Relaxed point defects in WSeCl4 (I4)

Each is one defect in a periodic cell, named by the atoms that it adds and removes. Nearby atoms may have rearranged, and its site needn't be the most stable one. Unless it was free, the lattice is the bulk crystal's, which may come from another functional.

One Cl vacancy (Cl31Se8W8, charge +1), loosely relaxed in r2SCAN+rVV10:
47
Lattice="0 0 -11.679 -7.5616 7.5616 -5.8395 7.5616 7.5616 -5.8395" pbc="T T T"
W -0.028 15.079 -23.291
Se -0.065 15.037 -21.084
Cl -1.659 11.854 -20.751
W -3.828 11.278 -20.286
Se -3.89 11.132 -18.086
Cl 1.132 13.475 -17.989
Cl -0.472 9.784 -17.937
W -0.01 7.601 -17.401
Se -0.04 7.579 -15.198
Cl 1.64 10.79 -15.087
Cl -1.662 11.856 -15.059
Cl -3.285 9.176 -14.998
Cl -4.264 5.947 -14.933
Cl 3.198 5.885 -14.93
Cl 4.346 9.205 -14.893
W -3.743 3.764 -14.484
Se -3.6 3.649 -12.285
Cl -0.444 2.137 -12.158
Cl 2.09 8.148 -12.15
Cl 0.416 12.922 -12.212
Cl 0.487 5.444 -12.147
Cl -2.225 7.044 -12.065
Cl -0.605 9.733 -12.107
Cl 5.243 6.928 -11.99
W -0.058 7.585 -11.556
W 7.299 7.471 -11.499
Se -0.004 7.58 -9.352
Cl -4.372 5.946 -9.273
Se 7.475 7.549 -9.317
Cl -3.28 9.173 -9.289
Cl 4.275 9.177 -9.317
Cl 1.581 3.232 -9.178
Cl -1.66 4.375 -9.15
Cl 3.207 5.908 -9.233
Cl 1.632 10.851 -9.104
W -3.806 3.815 -8.616
W 3.74 3.768 -8.632
Cl 0.253 1.908 -6.376
Se 3.762 3.819 -6.427
Se -3.897 3.934 -6.416
Cl 5.373 7.097 -6.386
Cl 0.472 5.423 -6.277
Cl -2.165 7.133 -6.318
Cl -5.413 7.959 -6.306
Cl 2.16 8.072 -6.264
Cl -1.618 4.276 -3.467
Cl 1.579 3.201 -3.382

One Cl vacancy (Cl31Se8W8, charge -1), loosely relaxed in r2SCAN+rVV10:
47
Lattice="0 0 -11.679 -7.5616 7.5616 -5.8395 7.5616 7.5616 -5.8395" pbc="T T T"
W -0.036 15.081 -23.281
Se -0.005 15.093 -21.074
Cl -1.633 11.86 -20.796
W -3.803 11.291 -20.299
W 3.798 11.315 -20.327
Se -3.852 11.154 -18.093
Se 3.867 11.253 -18.122
Cl 1.059 13.49 -18.05
Cl -0.47 9.809 -17.926
W -0.005 7.619 -17.4
Se -0.015 7.588 -15.196
Cl 1.652 10.808 -15.073
Se 0.007 15.114 -15.113
Cl -4.324 5.921 -15.006
Cl -3.227 9.171 -15.017
Cl 4.35 9.194 -14.98
Cl -1.652 11.894 -15.008
Cl 3.239 5.916 -14.938
Cl -0.54 2.123 -12.167
Cl 0.48 12.917 -12.157
Cl 0.521 5.445 -12.126
Cl -2.219 7.005 -12.093
Cl 2.081 8.176 -12.132
Cl -0.644 9.72 -12.137
Cl 5.17 6.866 -11.902
W 7.239 7.491 -11.459
W -0.063 7.584 -11.548
Se -0.037 7.607 -9.343
Cl -3.274 9.169 -9.299
Cl 4.329 9.164 -9.273
Cl 1.618 3.179 -9.239
Cl -1.61 4.338 -9.179
Cl -4.322 5.948 -9.232
Cl 3.167 5.902 -9.19
Cl 1.629 10.777 -9.177
W -3.769 3.804 -8.623
W 3.754 3.761 -8.617
Cl 0.09 1.962 -6.39
Se 3.72 3.762 -6.409
Se -3.81 3.858 -6.416
Cl -5.437 8.022 -6.353
Cl 0.474 5.439 -6.285
Cl 5.361 7.008 -6.302
Cl -2.166 7.146 -6.312
Cl 2.163 8.088 -6.29
Cl 1.597 3.248 -3.392
Cl -1.625 4.3 -3.438

One Cl vacancy (Cl31Se8W8, atomic moments summing to 0.9 μB), loosely relaxed in r2SCAN+rVV10:
47
Lattice="0 0 -11.679 -7.5616 7.5616 -5.8395 7.5616 7.5616 -5.8395" pbc="T T T"
W -0.044 15.069 -23.292
Se -0.078 15.02 -21.087
Cl -1.665 11.844 -20.772
W -3.836 11.267 -20.287
Se -3.881 11.121 -18.086
Cl 1.126 13.564 -18.036
Cl -0.471 9.787 -17.934
W -0.015 7.606 -17.401
Se -0.047 7.573 -15.198
Cl 1.639 10.79 -15.089
Cl -4.272 5.93 -14.963
Cl -3.264 9.166 -14.997
Cl -1.661 11.87 -15.046
Cl 3.214 5.892 -14.92
Cl 4.344 9.21 -14.901
W -3.75 3.751 -14.492
Se -3.62 3.657 -12.291
Cl 2.077 8.155 -12.151
Cl 0.395 12.904 -12.196
Cl -0.45 2.138 -12.13
Cl 0.488 5.445 -12.143
Cl -2.228 7.034 -12.073
Cl -0.623 9.728 -12.12
Cl 5.201 6.851 -12.044
W -0.064 7.585 -11.56
W 7.23 7.527 -11.482
Se -0.015 7.591 -9.356
Cl -4.36 5.941 -9.277
Se 7.527 7.566 -9.285
Cl -3.287 9.158 -9.295
Cl 4.276 9.169 -9.318
Cl 1.603 3.206 -9.229
Cl 3.192 5.907 -9.246
Cl -1.647 4.365 -9.133
Cl 1.62 10.836 -9.116
W -3.807 3.82 -8.621
W 3.748 3.77 -8.636
Cl 0.053 2.003 -6.417
Se 3.729 3.812 -6.427
Se -3.905 3.933 -6.42
Cl 5.349 7.095 -6.358
Cl 0.467 5.433 -6.283
Cl -2.17 7.139 -6.326
Cl -5.42 7.94 -6.286
Cl 2.156 8.074 -6.265
Cl -1.62 4.261 -3.473
Cl 1.576 3.217 -3.379

One Cl vacancy (Cl31Se8W8, atomic moments summing to 0.9 μB), loosely relaxed in HSE06:
47
Lattice="0 0 -11.679 -7.5616 7.5616 -5.8395 7.5616 7.5616 -5.8395" pbc="T T T"
W -0.045 15.068 -23.285
Se -0.068 15.024 -21.097
Cl -1.681 11.83 -20.772
W -3.838 11.27 -20.291
Se -3.879 11.124 -18.109
Cl 1.109 13.559 -18.037
Cl -0.462 9.777 -17.928
W -0.015 7.609 -17.395
Se -0.045 7.575 -15.209
Cl 1.651 10.799 -15.085
Cl -4.257 5.915 -14.962
Cl -3.28 9.178 -14.987
Cl -1.679 11.853 -15.038
Cl 3.227 5.881 -14.923
Cl 4.335 9.225 -14.908
W -3.75 3.749 -14.493
Se -3.623 3.659 -12.311
Cl 2.055 8.146 -12.153
Cl 0.385 12.911 -12.18
Cl -0.442 2.127 -12.121
Cl 0.474 5.459 -12.142
Cl 5.211 6.838 -12.096
Cl -2.221 7.044 -12.07
Cl -0.624 9.714 -12.12
W -0.07 7.586 -11.554
W 7.222 7.527 -11.443
Se -0.021 7.589 -9.368
Cl -4.344 5.922 -9.281
Se -7.518 7.586 -9.261
Cl -3.304 9.174 -9.302
Cl 4.255 9.185 -9.32
Cl 1.62 3.217 -9.232
Cl 3.206 5.892 -9.245
Cl -1.655 4.349 -9.128
Cl 1.631 10.854 -9.112
W -3.807 3.821 -8.612
W 3.747 3.77 -8.64
Se 3.719 3.814 -6.453
Cl 0.053 1.996 -6.426
Se -3.899 3.924 -6.43
Cl 0.456 5.455 -6.291
Cl 5.354 7.103 -6.333
Cl -2.156 7.152 -6.323
Cl -5.429 7.93 -6.277
Cl 2.144 8.071 -6.255
Cl -1.631 4.252 -3.468
Cl 1.592 3.23 -3.376

One Cl vacancy (Cl31Se8W8, charge -1), loosely relaxed in HSE06:
47
Lattice="0 0 -11.679 -7.5616 7.5616 -5.8395 7.5616 7.5616 -5.8395" pbc="T T T"
W -0.034 15.079 -23.275
Se -0.001 15.088 -21.087
Cl -1.651 11.85 -20.789
W -3.81 11.289 -20.29
W 3.802 11.315 -20.327
Se -3.848 11.157 -18.105
Se 3.868 11.254 -18.137
Cl 1.066 13.502 -18.064
Cl -0.455 9.797 -17.919
W -0.009 7.622 -17.398
Se -0.015 7.584 -15.212
Cl 1.665 10.818 -15.065
Cl -4.317 5.907 -15
Cl -3.236 9.179 -15.011
Cl 4.341 9.209 -14.976
Cl -1.671 11.887 -15.008
Cl 3.256 5.904 -14.93
Cl -0.53 2.109 -12.154
Cl 0.506 5.459 -12.127
Cl -2.211 7.015 -12.091
Cl 2.061 8.166 -12.129
Cl -0.639 9.705 -12.138
Cl 0.464 12.929 -12.148
Cl 5.184 6.862 -11.92
W 7.248 7.49 -11.458
W -0.068 7.583 -11.544
Se -0.042 7.607 -9.357
Se -7.538 7.563 -9.278
Cl -3.286 9.185 -9.303
Cl 4.32 9.181 -9.278
Cl 1.631 3.185 -9.245
Cl -1.618 4.329 -9.17
Cl -4.312 5.932 -9.234
Cl 3.172 5.886 -9.191
Cl 1.643 10.786 -9.172
W -3.767 3.806 -8.62
W 3.753 3.758 -8.618
Cl 0.095 1.959 -6.395
Se 3.712 3.759 -6.426
Se -3.806 3.858 -6.43
Cl 0.461 5.459 -6.285
Cl 5.372 7.023 -6.283
Cl -2.155 7.161 -6.31
Cl -5.448 8.014 -6.339
Cl 2.147 8.072 -6.282
Cl 1.609 3.257 -3.386
Cl -1.633 4.289 -3.437
